Relaxed structures from a DFT study of an adlayer of NO on Si-terminated TaSi2(10-12)

They can include metastable forms and reference structures, such as a clean host or a free molecule. Learned potentials proposed many of the starting structures, and made any amorphous part.

A slab (N12O12Si60Ta27), relaxed in rev-vdW-DF2 with the first 45 atoms held:
111
Lattice="14.3049 0 0 -4.6427 10.6756 0 0 0 25" pbc="T T F"
Si 10.787 1.638 6
Si 6.519 2.264 6.038
Si -0.298 5.197 6
Si 9.74 5.822 6.038
Si 2.923 8.755 6
Si -1.344 9.381 6.038
Si 13.721 0.529 6.488
Si 2.636 4.087 6.488
Si 5.857 7.646 6.488
Ta 8.317 0.564 6.88
Si 4.068 1.101 6.86
Ta 11.538 4.123 6.88
Si 7.289 4.66 6.86
Ta 0.454 7.681 6.88
Si 10.509 8.218 6.86
Ta 0.257 3.004 7.31
Ta 3.478 6.563 7.31
Ta 6.698 10.121 7.31
Ta 1.67 0.107 7.74
Ta 4.891 3.665 7.74
Ta 8.112 7.224 7.74
Si 9.069 3.049 7.759
Si -2.015 6.607 7.759
Si 1.205 10.166 7.759
Si 12.182 1.921 8.132
Si 1.098 5.48 8.132
Si 4.319 9.038 8.132
Si 6.761 2.045 8.581
Si 2.493 2.671 8.62
Si 9.981 5.604 8.581
Si 5.714 6.229 8.62
Si -1.103 9.162 8.581
Si 8.935 9.788 8.62
Si 9.695 0.936 9.069
Si -1.389 4.494 9.069
Si 1.831 8.053 9.069
Si 0.042 1.508 9.442
Si 3.263 5.067 9.442
Si 6.483 8.625 9.442
Ta 4.291 0.971 9.461
Ta 7.512 4.53 9.461
Ta 10.733 8.088 9.461
Ta 10.536 3.411 9.891
Ta -0.548 6.97 9.891
Ta 2.672 10.528 9.891
Si 5.044 3.429 10.304
Si 8.295 7.025 10.344
Ta 4.084 7.639 10.294
Ta 11.948 0.534 10.353
Ta 0.856 4.066 10.356
Si -2.854 10.514 10.351
Si 8.174 2.313 10.604
Si 11.41 5.874 10.676
Si 0.288 9.423 10.691
Si 2.765 2.385 11.107
Si 12.759 3.079 11.203
Si 5.963 6.027 11.167
Si 1.754 6.593 11.192
Si 4.929 10.244 11.174
Si 9.179 9.587 11.334
Si 8.934 4.88 11.572
Si -2.173 8.389 11.649
Si 5.646 1.283 11.659
Ta 0.268 1.429 12.048
Si 10.339 1.935 12.001
Ta 3.583 4.903 12.033
Si 2.418 8.94 11.956
Si -0.817 5.473 12.069
Ta 6.716 8.5 12.058
Ta 3.348 0.141 12.47
Ta 6.536 3.692 12.484
Ta 9.587 7.298 12.692
Ta 7.918 1.022 12.844
Si 1.309 3.695 12.914
Ta 11.082 4.552 12.856
Ta 0.119 7.906 12.916
Si 4.346 8.002 12.911
Si 12.405 0.666 13.293
N 4.726 3.639 13.333
N 1.473 0.403 13.54
N 7.554 7.196 13.512
Si 3.197 2.508 13.563
Si 6.262 5.975 13.648
N 4.262 6.366 13.634
N 6.849 9.895 13.612
N 7.762 2.855 13.786
Si -1.153 3.126 13.859
Si 1.836 5.928 13.851
N 10.976 6.276 14.024
Si -3.669 9.44 13.989
Si -2.038 7.429 14.162
Si 4.616 9.971 14.23
Si 9.82 2.315 14.276
Si 0.646 10.243 14.283
N 2.373 10.595 14.346
O 2.537 1.03 14.352
O 8.562 7.568 14.425
N 0.987 4.48 14.494
N 12.313 1.775 14.68
O 4.304 3.063 14.685
N 0.483 8.354 14.735
O 10.662 5.106 14.761
O 3.248 6.322 14.758
O 8.537 3.195 14.944
O 6.153 9.772 14.913
O -0.347 4.231 14.961
N -2.356 8.864 15.104
O 3.218 9.854 15.252
O 11.043 2.037 15.377
O -3.8 9.104 15.618
O 0.496 9.197 15.752

A slab (N13O13Si60Ta27), relaxed in rev-vdW-DF2 with the first 45 atoms held:
113
Lattice="14.3049 0 0 -4.6427 10.6756 0 0 0 25" pbc="T T F"
Si 10.787 1.638 6
Si 6.519 2.264 6.038
Si -0.298 5.197 6
Si 9.74 5.822 6.038
Si 2.923 8.755 6
Si -1.344 9.381 6.038
Si 13.721 0.529 6.488
Si 2.636 4.087 6.488
Si 5.857 7.646 6.488
Ta 8.317 0.564 6.88
Si 4.068 1.101 6.86
Ta 11.538 4.123 6.88
Si 7.289 4.66 6.86
Ta 0.454 7.681 6.88
Si 10.509 8.218 6.86
Ta 0.257 3.004 7.31
Ta 3.478 6.563 7.31
Ta 6.698 10.121 7.31
Ta 1.67 0.107 7.74
Ta 4.891 3.665 7.74
Ta 8.112 7.224 7.74
Si 9.069 3.049 7.759
Si -2.015 6.607 7.759
Si 1.205 10.166 7.759
Si 12.182 1.921 8.132
Si 1.098 5.48 8.132
Si 4.319 9.038 8.132
Si 6.761 2.045 8.581
Si 2.493 2.671 8.62
Si 9.981 5.604 8.581
Si 5.714 6.229 8.62
Si -1.103 9.162 8.581
Si 8.935 9.788 8.62
Si 9.695 0.936 9.069
Si -1.389 4.494 9.069
Si 1.831 8.053 9.069
Si 0.042 1.508 9.442
Si 3.263 5.067 9.442
Si 6.483 8.625 9.442
Ta 4.291 0.971 9.461
Ta 7.512 4.53 9.461
Ta 10.733 8.088 9.461
Ta 10.536 3.411 9.891
Ta -0.548 6.97 9.891
Ta 2.672 10.528 9.891
Ta 11.947 0.514 10.331
Si 5.081 3.485 10.32
Ta 0.859 4.067 10.285
Si 8.277 7.002 10.347
Ta 4.088 7.628 10.274
Si -2.817 10.577 10.324
Si 8.182 2.306 10.613
Si 11.43 5.876 10.667
Si 0.23 9.412 10.662
Si 4.937 10.209 11.106
Si 2.784 2.411 11.188
Si 12.762 3.073 11.182
Si 5.963 6.024 11.22
Si 1.721 6.559 11.207
Si 9.146 9.521 11.233
Si 8.931 4.845 11.62
Si 5.686 1.325 11.668
Si -2.115 8.445 11.694
Si 2.378 8.89 11.895
Si 10.337 1.81 12.003
Ta 3.568 4.898 12.034
Ta 0.312 1.411 12.07
Si -0.741 5.425 12.067
Ta 6.712 8.523 12.055
Ta 3.23 0.247 12.608
Ta 9.589 7.294 12.699
Ta 7.944 0.934 12.845
Si 1.316 3.686 12.849
Ta 6.493 3.803 12.81
Ta 11.149 4.593 12.88
Si 4.324 8.03 12.879
Ta 0.191 7.853 12.982
N 1.3 0.234 13.326
Si 12.374 0.68 13.256
N 4.506 3.54 13.258
N 7.602 7.188 13.472
Si 1.019 10.202 13.55
N 4.201 6.391 13.627
N 6.86 9.888 13.613
N 7.914 2.72 13.72
Si 6.103 6.292 13.748
Si -1.11 3.123 13.908
Si 1.839 5.872 13.878
N 11.052 6.365 13.984
Si -3.703 9.395 14.007
Si -1.97 7.527 14.186
O 3.627 1.261 14.311
Si 10.11 2.661 14.275
Si 4.607 9.928 14.277
O 8.58 7.564 14.423
N 1.056 4.371 14.467
N 6.585 4.726 14.519
N 2.436 10.658 14.491
N 12.382 1.729 14.682
Si 3.975 2.783 14.723
O 10.711 5.252 14.777
O 3.224 6.351 14.764
N 0.599 7.802 14.894
O 6.172 9.758 14.911
O 8.608 2.937 14.962
O -0.218 4.086 15.055
N -2.306 8.945 15.122
O 3.212 9.772 15.31
O 11.116 1.97 15.403
O 6.283 5.775 15.381
O -3.745 9.131 15.65
O 4.002 3.425 16.106
O 0.812 7.809 16.052

A slab (N13O13Si60Ta27), relaxed in rev-vdW-DF2 with the first 45 atoms held:
113
Lattice="14.3049 0 0 -4.6427 10.6756 0 0 0 25" pbc="T T F"
Si 10.787 1.638 6
Si 6.519 2.264 6.038
Si -0.298 5.197 6
Si 9.74 5.822 6.038
Si 2.923 8.755 6
Si -1.344 9.381 6.038
Si 13.721 0.529 6.488
Si 2.636 4.087 6.488
Si 5.857 7.646 6.488
Ta 8.317 0.564 6.88
Si 4.068 1.101 6.86
Ta 11.538 4.123 6.88
Si 7.289 4.66 6.86
Ta 0.454 7.681 6.88
Si 10.509 8.218 6.86
Ta 0.257 3.004 7.31
Ta 3.478 6.563 7.31
Ta 6.698 10.121 7.31
Ta 1.67 0.107 7.74
Ta 4.891 3.665 7.74
Ta 8.112 7.224 7.74
Si 9.069 3.049 7.759
Si -2.015 6.607 7.759
Si 1.205 10.166 7.759
Si 12.182 1.921 8.132
Si 1.098 5.48 8.132
Si 4.319 9.038 8.132
Si 6.761 2.045 8.581
Si 2.493 2.671 8.62
Si 9.981 5.604 8.581
Si 5.714 6.229 8.62
Si -1.103 9.162 8.581
Si 8.935 9.788 8.62
Si 9.695 0.936 9.069
Si -1.389 4.494 9.069
Si 1.831 8.053 9.069
Si 0.042 1.508 9.442
Si 3.263 5.067 9.442
Si 6.483 8.625 9.442
Ta 4.291 0.971 9.461
Ta 7.512 4.53 9.461
Ta 10.733 8.088 9.461
Ta 10.536 3.411 9.891
Ta -0.548 6.97 9.891
Ta 2.672 10.528 9.891
Ta 11.945 0.51 10.335
Si 5.095 3.458 10.329
Ta 0.857 4.072 10.291
Si 8.268 6.992 10.343
Ta 4.09 7.625 10.262
Si -2.788 10.58 10.345
Si 8.158 2.309 10.637
Si 11.426 5.872 10.674
Si 0.251 9.437 10.732
Si 4.93 10.197 11.092
Si 2.791 2.394 11.216
Si 12.755 3.078 11.181
Si 5.967 6.029 11.223
Si 1.756 6.559 11.183
Si 9.149 9.51 11.202
Si 8.919 4.835 11.608
Si 5.663 1.3 11.65
Si -2.119 8.436 11.664
Si 2.381 8.929 11.923
Ta 0.3 1.418 12.037
Si 10.304 1.809 12.001
Ta 3.595 4.886 12.038
Ta 6.716 8.531 12.049
Si -0.757 5.42 12.075
Ta 9.58 7.281 12.685
Ta 3.24 0.277 12.794
Ta 7.903 0.887 12.825
Si 1.346 3.657 12.846
Ta 6.547 3.796 12.86
Ta 11.117 4.575 12.883
Ta 0.162 7.838 12.916
Si 4.319 8.014 12.852
Si 12.365 0.7 13.226
N 1.259 0.189 13.268
N 4.559 3.576 13.282
N 7.604 7.215 13.472
N 4.221 6.39 13.635
N 6.882 9.898 13.598
N 7.867 2.638 13.794
Si 1.842 5.865 13.846
Si 6.115 6.3 13.763
Si -1.092 3.119 13.887
N 11.017 6.339 13.997
Si -3.739 9.351 13.951
Si -1.976 7.473 14.139
Si 4.681 9.933 14.233
Si 10.067 2.616 14.286
O 3.278 1.52 14.352
O 8.577 7.608 14.422
Si 0.721 10.152 14.389
N 2.442 10.5 14.41
N 1.093 4.347 14.465
N 6.662 4.762 14.528
N 12.386 1.738 14.661
O 3.219 6.356 14.748
N 0.531 8.256 14.737
Si 3.945 2.928 14.762
O 10.676 5.213 14.78
O 6.217 9.744 14.912
O 8.587 2.827 15.035
O -0.196 4.075 15.035
N -2.274 8.958 15.002
O 3.322 9.775 15.291
O 11.129 1.969 15.39
O 6.344 5.802 15.396
O -3.659 9.175 15.607
O 0.572 9.031 15.803
O 4.221 3.464 16.163

A slab (N13O13Si60Ta27), relaxed in rev-vdW-DF2 with the first 45 atoms held:
113
Lattice="14.3049 0 0 -4.6427 10.6756 0 0 0 25" pbc="T T F"
Si 10.787 1.638 6
Si 6.519 2.264 6.038
Si -0.298 5.197 6
Si 9.74 5.822 6.038
Si 2.923 8.755 6
Si -1.344 9.381 6.038
Si 13.721 0.529 6.488
Si 2.636 4.087 6.488
Si 5.857 7.646 6.488
Ta 8.317 0.564 6.88
Si 4.068 1.101 6.86
Ta 11.538 4.123 6.88
Si 7.289 4.66 6.86
Ta 0.454 7.681 6.88
Si 10.509 8.218 6.86
Ta 0.257 3.004 7.31
Ta 3.478 6.563 7.31
Ta 6.698 10.121 7.31
Ta 1.67 0.107 7.74
Ta 4.891 3.665 7.74
Ta 8.112 7.224 7.74
Si 9.069 3.049 7.759
Si -2.015 6.607 7.759
Si 1.205 10.166 7.759
Si 12.182 1.921 8.132
Si 1.098 5.48 8.132
Si 4.319 9.038 8.132
Si 6.761 2.045 8.581
Si 2.493 2.671 8.62
Si 9.981 5.604 8.581
Si 5.714 6.229 8.62
Si -1.103 9.162 8.581
Si 8.935 9.788 8.62
Si 9.695 0.936 9.069
Si -1.389 4.494 9.069
Si 1.831 8.053 9.069
Si 0.042 1.508 9.442
Si 3.263 5.067 9.442
Si 6.483 8.625 9.442
Ta 4.291 0.971 9.461
Ta 7.512 4.53 9.461
Ta 10.733 8.088 9.461
Ta 10.536 3.411 9.891
Ta -0.548 6.97 9.891
Ta 2.672 10.528 9.891
Ta 11.932 0.526 10.321
Si 5.089 3.489 10.315
Ta 0.833 4.064 10.302
Si 8.267 7.004 10.311
Ta 4.066 7.629 10.284
Si -2.854 10.579 10.287
Si 8.188 2.308 10.631
Si 11.406 5.871 10.671
Si 0.283 9.391 10.663
Si 4.946 10.179 11.115
Si 2.708 2.493 11.225
Si 5.921 6.01 11.188
Si 1.688 6.52 11.24
Si 9.132 9.615 11.238
Si 12.8 3.051 11.276
Si -2.039 8.429 11.486
Si 8.94 4.821 11.586
Si 5.7 1.297 11.656
Si 10.307 1.815 11.961
Si 2.347 8.953 12.014
Ta 0.358 1.428 12.094
Ta 3.626 4.883 12.102
Si -0.855 5.58 12.071
Ta 6.757 8.486 12.065
Ta 3.24 0.186 12.342
Ta 9.53 7.277 12.608
Ta 7.941 0.905 12.82
Ta 6.607 3.793 12.862
Ta 11.093 4.575 12.9
Si 4.333 7.976 12.882
Ta 0.024 7.988 13.019
N 4.66 3.492 13.259
N 7.858 7.201 13.448
N 1.657 0.394 13.452
Si 1.662 3.359 13.571
N 4.139 6.364 13.649
N 6.933 9.904 13.642
Si 1.673 5.935 13.729
Si -1.165 2.972 13.761
Si 6.24 6.535 13.789
O -3.747 8.624 13.797
Si 12.92 0.332 13.874
N 7.836 2.628 13.868
Si 3.957 2.106 14.019
N 10.879 6.331 14.036
Si 0.748 10.591 13.964
Si 4.679 9.924 14.226
Si 10.103 2.48 14.262
Si -2.3 7.761 14.314
N 2.469 10.464 14.331
N 0.774 4.6 14.437
N 6.727 4.944 14.383
Si -3.838 10.118 14.63
O -0.615 4.353 14.688
O 3.044 6.368 14.687
N 12.439 1.738 14.804
O 2.608 2.659 14.767
O 10.678 5.159 14.778
N 0.584 7.953 14.883
O 6.183 9.671 14.947
O 4.92 1.162 14.999
O 8.651 2.839 15.032
O 3.246 9.711 15.228
O 11.139 1.89 15.432
O 6.432 5.891 15.386
N -2.438 9.108 15.64
O 0.895 7.885 16.021
O -1.849 9.354 16.686

A slab (N13O13Si60Ta27), relaxed in rev-vdW-DF2 with the first 45 atoms held:
113
Lattice="14.3049 0 0 -4.6427 10.6756 0 0 0 25" pbc="T T F"
Si 10.787 1.638 6
Si 6.519 2.264 6.038
Si -0.298 5.197 6
Si 9.74 5.822 6.038
Si 2.923 8.755 6
Si -1.344 9.381 6.038
Si 13.721 0.529 6.488
Si 2.636 4.087 6.488
Si 5.857 7.646 6.488
Ta 8.317 0.564 6.88
Si 4.068 1.101 6.86
Ta 11.538 4.123 6.88
Si 7.289 4.66 6.86
Ta 0.454 7.681 6.88
Si 10.509 8.218 6.86
Ta 0.257 3.004 7.31
Ta 3.478 6.563 7.31
Ta 6.698 10.121 7.31
Ta 1.67 0.107 7.74
Ta 4.891 3.665 7.74
Ta 8.112 7.224 7.74
Si 9.069 3.049 7.759
Si -2.015 6.607 7.759
Si 1.205 10.166 7.759
Si 12.182 1.921 8.132
Si 1.098 5.48 8.132
Si 4.319 9.038 8.132
Si 6.761 2.045 8.581
Si 2.493 2.671 8.62
Si 9.981 5.604 8.581
Si 5.714 6.229 8.62
Si -1.103 9.162 8.581
Si 8.935 9.788 8.62
Si 9.695 0.936 9.069
Si -1.389 4.494 9.069
Si 1.831 8.053 9.069
Si 0.042 1.508 9.442
Si 3.263 5.067 9.442
Si 6.483 8.625 9.442
Ta 4.291 0.971 9.461
Ta 7.512 4.53 9.461
Ta 10.733 8.088 9.461
Ta 10.536 3.411 9.891
Ta -0.548 6.97 9.891
Ta 2.672 10.528 9.891
Ta 11.927 0.521 10.306
Si 5.07 3.485 10.31
Ta 0.82 4.073 10.315
Si 8.265 7.015 10.315
Ta 4.092 7.623 10.319
Si -2.853 10.579 10.284
Si 8.177 2.32 10.626
Si 11.41 5.866 10.652
Si 0.296 9.398 10.662
Si 4.941 10.171 11.136
Si 2.702 2.481 11.207
Si 1.653 6.564 11.195
Si 9.149 9.645 11.227
Si 12.779 3.035 11.276
Si 5.941 6.013 11.291
Si -2.04 8.439 11.483
Si 8.958 4.849 11.573
Si 5.688 1.272 11.65
Si 10.312 1.775 11.959
Si -0.84 5.559 12.045
Si 2.396 8.931 12.019
Ta 0.354 1.435 12.095
Ta 3.533 4.868 12.124
Ta 6.78 8.516 12.065
Ta 3.222 0.194 12.34
Ta 9.685 7.333 12.513
Ta 6.517 3.744 12.733
Ta 7.925 0.927 12.821
Ta 11.103 4.595 12.902
Si 4.357 7.829 12.937
Ta 0.024 8.03 13.005
N 4.658 3.47 13.286
N 1.665 0.433 13.471
N 3.629 6.331 13.535
N 8.06 7.384 13.494
Si 1.607 3.399 13.626
N 6.935 9.912 13.636
Si -1.207 2.921 13.749
Si 1.398 5.901 13.709
Si 6.767 6.333 13.659
N 7.879 2.702 13.76
O -3.728 8.676 13.828
Si 12.924 0.322 13.89
N 11.01 6.369 13.95
Si 0.765 10.611 13.945
Si 3.908 2.118 14.048
Si 10.114 2.536 14.245
Si 4.607 9.835 14.175
Si -2.272 7.841 14.323
N 2.475 10.55 14.39
N 0.634 4.567 14.544
N 6.887 4.813 14.512
O -0.764 4.294 14.707
O 10.595 5.279 14.734
O 2.744 6.393 14.656
Si -3.831 10.162 14.658
N 12.395 1.713 14.809
O 2.569 2.68 14.803
O 5.828 5.916 14.945
N 0.521 8.085 14.888
O 6.137 9.747 14.885
O 4.853 1.132 14.998
O 8.625 2.848 14.972
O 3.23 9.71 15.238
O 11.097 1.875 15.427
N -2.426 9.161 15.672
O 0.804 8.04 16.031
O -1.854 9.402 16.727

A slab (N13O13Si60Ta27), relaxed in rev-vdW-DF2 with the first 45 atoms held:
113
Lattice="14.3049 0 0 -4.6427 10.6756 0 0 0 25" pbc="T T F"
Si 10.787 1.638 6
Si 6.519 2.264 6.038
Si -0.298 5.197 6
Si 9.74 5.822 6.038
Si 2.923 8.755 6
Si -1.344 9.381 6.038
Si 13.721 0.529 6.488
Si 2.636 4.087 6.488
Si 5.857 7.646 6.488
Ta 8.317 0.564 6.88
Si 4.068 1.101 6.86
Ta 11.538 4.123 6.88
Si 7.289 4.66 6.86
Ta 0.454 7.681 6.88
Si 10.509 8.218 6.86
Ta 0.257 3.004 7.31
Ta 3.478 6.563 7.31
Ta 6.698 10.121 7.31
Ta 1.67 0.107 7.74
Ta 4.891 3.665 7.74
Ta 8.112 7.224 7.74
Si 9.069 3.049 7.759
Si -2.015 6.607 7.759
Si 1.205 10.166 7.759
Si 12.182 1.921 8.132
Si 1.098 5.48 8.132
Si 4.319 9.038 8.132
Si 6.761 2.045 8.581
Si 2.493 2.671 8.62
Si 9.981 5.604 8.581
Si 5.714 6.229 8.62
Si -1.103 9.162 8.581
Si 8.935 9.788 8.62
Si 9.695 0.936 9.069
Si -1.389 4.494 9.069
Si 1.831 8.053 9.069
Si 0.042 1.508 9.442
Si 3.263 5.067 9.442
Si 6.483 8.625 9.442
Ta 4.291 0.971 9.461
Ta 7.512 4.53 9.461
Ta 10.733 8.088 9.461
Ta 10.536 3.411 9.891
Ta -0.548 6.97 9.891
Ta 2.672 10.528 9.891
Ta 0.842 4.067 10.333
Si 8.243 6.989 10.308
Ta 4.07 7.638 10.318
Ta 11.975 0.509 10.368
Si 5.078 3.47 10.351
Si -2.837 10.557 10.35
Si 8.184 2.308 10.693
Si 11.401 5.892 10.655
Si 0.309 9.444 10.704
Si 2.755 2.488 11.103
Si 12.773 3.081 11.206
Si 5.926 5.939 11.152
Si 1.718 6.652 11.181
Si 9.167 9.544 11.221
Si 4.904 10.146 11.152
Si 5.705 1.393 11.601
Si -2.143 8.458 11.637
Si 8.914 4.816 11.663
Si 10.303 1.734 11.921
Ta 3.495 4.973 12.024
Si 2.443 9.05 12.035
Ta 0.25 1.432 12.079
Ta 6.643 8.473 12.066
Si -0.676 5.535 12.168
Ta 9.79 7.294 12.347
Ta 3.225 0.342 12.481
Ta 6.588 3.765 12.657
Ta 7.895 0.883 12.882
Ta 11.16 4.658 12.94
Si 1.237 4.11 12.952
Si 4.591 7.109 13.048
Ta 0.087 8.13 12.974
Si 4.149 2.677 13.202
Si 7.471 6.253 13.188
Si 12.353 0.583 13.284
O 1.681 1.217 13.647
N 6.918 9.739 13.645
Si -4.184 9.756 13.553
Si 5.513 0.008 13.725
Si 2.079 6.521 13.746
Si 12.929 3.033 13.838
Si -2.051 6.863 13.886
N 8.081 2.705 14.019
Si 9.873 2.689 13.998
Si 4.58 9.568 14.078
N -2.681 10.494 14.083
N 10.083 8.131 14.214
N 0.342 3.432 14.436
N 5.822 4.136 14.423
N 3.521 7.349 14.438
N 0.445 8.972 14.628
N 12.106 1.681 14.658
N 10.444 5.06 14.691
O 7.579 1.623 14.815
O 6.098 9.708 14.837
N 7.246 6.754 14.955
O -3.035 7.814 14.955
O 3.609 8.627 15.129
O 10.756 1.93 15.217
N 0.958 5.954 15.186
N -0.886 6.262 15.298
O 0.799 10.028 15.374
O 0.878 2.975 15.462
O 5.535 4.38 15.536
O 7.878 7.449 15.678
O 10.012 5.302 15.763
O 1.315 5.867 16.323
O -1.089 6.339 16.467

A slab (N14O14Si60Ta27), relaxed in rev-vdW-DF2 with the first 45 atoms held:
115
Lattice="14.3049 0 0 -4.6427 10.6756 0 0 0 25" pbc="T T F"
Si 10.787 1.638 6
Si 6.519 2.264 6.038
Si -0.298 5.197 6
Si 9.74 5.822 6.038
Si 2.923 8.755 6
Si -1.344 9.381 6.038
Si 13.721 0.529 6.488
Si 2.636 4.087 6.488
Si 5.857 7.646 6.488
Ta 8.317 0.564 6.88
Si 4.068 1.101 6.86
Ta 11.538 4.123 6.88
Si 7.289 4.66 6.86
Ta 0.454 7.681 6.88
Si 10.509 8.218 6.86
Ta 0.257 3.004 7.31
Ta 3.478 6.563 7.31
Ta 6.698 10.121 7.31
Ta 1.67 0.107 7.74
Ta 4.891 3.665 7.74
Ta 8.112 7.224 7.74
Si 9.069 3.049 7.759
Si -2.015 6.607 7.759
Si 1.205 10.166 7.759
Si 12.182 1.921 8.132
Si 1.098 5.48 8.132
Si 4.319 9.038 8.132
Si 6.761 2.045 8.581
Si 2.493 2.671 8.62
Si 9.981 5.604 8.581
Si 5.714 6.229 8.62
Si -1.103 9.162 8.581
Si 8.935 9.788 8.62
Si 9.695 0.936 9.069
Si -1.389 4.494 9.069
Si 1.831 8.053 9.069
Si 0.042 1.508 9.442
Si 3.263 5.067 9.442
Si 6.483 8.625 9.442
Ta 4.291 0.971 9.461
Ta 7.512 4.53 9.461
Ta 10.733 8.088 9.461
Ta 10.536 3.411 9.891
Ta -0.548 6.97 9.891
Ta 2.672 10.528 9.891
Ta 11.949 0.515 10.335
Si 5.094 3.465 10.323
Ta 0.858 4.073 10.279
Si 8.278 6.999 10.348
Ta 4.087 7.629 10.267
Si -2.804 10.576 10.33
Si 8.164 2.31 10.628
Si 11.428 5.876 10.673
Si 0.243 9.42 10.691
Si 4.937 10.197 11.097
Si 2.784 2.411 11.189
Si 12.754 3.081 11.178
Si 5.969 6.028 11.219
Si 1.733 6.566 11.194
Si 9.153 9.51 11.214
Si 8.93 4.841 11.618
Si 5.664 1.288 11.681
Si -2.107 8.443 11.682
Si 2.368 8.928 11.948
Ta 0.299 1.415 12.048
Si 10.314 1.806 12.006
Ta 3.586 4.899 12.026
Si -0.746 5.417 12.058
Ta 6.728 8.525 12.05
Ta 3.212 0.276 12.66
Ta 9.604 7.292 12.697
Ta 7.929 0.886 12.844
Si 1.312 3.678 12.823
Ta 6.527 3.794 12.835
Ta 11.141 4.585 12.886
Si 4.327 8.011 12.851
Ta 0.207 7.817 12.974
Si 12.361 0.707 13.233
N 1.237 0.204 13.293
N 4.545 3.564 13.253
N 7.618 7.205 13.473
N 4.236 6.386 13.631
N 6.894 9.893 13.601
N 7.868 2.652 13.772
Si 6.127 6.296 13.755
Si -1.091 3.13 13.91
Si 1.895 5.843 13.873
N 11.053 6.354 13.998
Si -3.722 9.378 14.006
Si 0.832 10.11 13.957
Si -1.976 7.526 14.122
Si 4.668 9.896 14.243
O 3.336 1.453 14.273
Si 10.088 2.649 14.284
O 8.593 7.586 14.427
N 2.491 10.526 14.441
N 1.101 4.348 14.454
N 6.643 4.746 14.518
N 12.387 1.738 14.674
Si 3.898 2.9 14.708
O 10.733 5.236 14.794
O 3.256 6.354 14.77
N 0.61 7.515 14.862
O 6.219 9.745 14.905
O 8.591 2.861 15.003
O -0.171 4.068 15.058
N -2.259 8.961 15.071
O 3.297 9.708 15.298
O 11.124 1.974 15.397
O 6.334 5.789 15.387
O -3.665 9.159 15.659
N 0.145 10.18 15.83
O 0.8 7.321 16.02
O 4.072 3.478 16.11
O 4.396 0.398 16.456

A slab (N14O14Si60Ta27), relaxed in rev-vdW-DF2 with the first 45 atoms held:
115
Lattice="14.3049 0 0 -4.6427 10.6756 0 0 0 25" pbc="T T F"
Si 10.787 1.638 6
Si 6.519 2.264 6.038
Si -0.298 5.197 6
Si 9.74 5.822 6.038
Si 2.923 8.755 6
Si -1.344 9.381 6.038
Si 13.721 0.529 6.488
Si 2.636 4.087 6.488
Si 5.857 7.646 6.488
Ta 8.317 0.564 6.88
Si 4.068 1.101 6.86
Ta 11.538 4.123 6.88
Si 7.289 4.66 6.86
Ta 0.454 7.681 6.88
Si 10.509 8.218 6.86
Ta 0.257 3.004 7.31
Ta 3.478 6.563 7.31
Ta 6.698 10.121 7.31
Ta 1.67 0.107 7.74
Ta 4.891 3.665 7.74
Ta 8.112 7.224 7.74
Si 9.069 3.049 7.759
Si -2.015 6.607 7.759
Si 1.205 10.166 7.759
Si 12.182 1.921 8.132
Si 1.098 5.48 8.132
Si 4.319 9.038 8.132
Si 6.761 2.045 8.581
Si 2.493 2.671 8.62
Si 9.981 5.604 8.581
Si 5.714 6.229 8.62
Si -1.103 9.162 8.581
Si 8.935 9.788 8.62
Si 9.695 0.936 9.069
Si -1.389 4.494 9.069
Si 1.831 8.053 9.069
Si 0.042 1.508 9.442
Si 3.263 5.067 9.442
Si 6.483 8.625 9.442
Ta 4.291 0.971 9.461
Ta 7.512 4.53 9.461
Ta 10.733 8.088 9.461
Ta 10.536 3.411 9.891
Ta -0.548 6.97 9.891
Ta 2.672 10.528 9.891
Ta 11.949 0.529 10.343
Si 5.04 3.431 10.299
Ta 0.853 4.07 10.348
Si 8.296 7.026 10.345
Ta 4.084 7.644 10.299
Si -2.866 10.505 10.334
Si 8.168 2.322 10.607
Si 11.421 5.881 10.667
Si 0.274 9.4 10.675
Si 2.754 2.395 11.09
Si 4.93 10.225 11.147
Si 12.751 3.091 11.215
Si 5.963 6.029 11.167
Si 1.73 6.6 11.211
Si 9.175 9.589 11.334
Si 8.947 4.881 11.593
Si 5.647 1.267 11.683
Si -2.135 8.386 11.66
Ta 0.249 1.427 12.047
Si 10.323 1.852 11.983
Ta 3.579 4.902 12.03
Si 2.405 8.947 11.982
Si -0.796 5.51 12.066
Ta 6.719 8.499 12.07
Ta 3.31 0.143 12.402
Ta 6.527 3.688 12.478
Ta 9.592 7.326 12.714
Ta 7.931 1.016 12.833
Si 1.29 3.693 12.902
Ta 11.095 4.641 12.894
Si 4.352 7.999 12.915
Ta 0.175 7.901 12.977
Si 12.392 0.662 13.304
N 4.709 3.614 13.318
N 1.462 0.366 13.504
Si 3.171 2.493 13.548
N 7.571 7.202 13.518
Si 6.272 5.974 13.635
N 4.28 6.356 13.629
N 6.838 9.889 13.623
N 7.757 2.841 13.771
Si -1.19 3.136 13.844
Si 1.861 5.923 13.84
N 11.084 6.443 13.992
Si -3.522 9.362 14.003
Si 0.634 10.29 14.047
Si 9.956 2.636 14.232
Si 4.58 9.961 14.239
O 2.517 1.02 14.323
N 2.359 10.611 14.337
O 8.583 7.551 14.447
N 0.972 4.5 14.47
Si -1.74 7.213 14.624
N 12.298 1.781 14.683
O 4.289 3.036 14.669
O 10.665 5.294 14.761
O 3.268 6.294 14.76
N 0.814 7.904 14.824
O 8.508 3.156 14.947
O -0.374 4.264 14.925
O 6.131 9.784 14.911
N -2.125 8.899 15.01
O 3.154 9.837 15.249
O 11.019 2.034 15.373
O -3.544 9.148 15.667
N -0.109 10.321 15.914
O 1.153 7.839 15.965
N -1.81 6.538 16.424
O 4.144 0.594 16.478
O -0.939 6.039 17.043
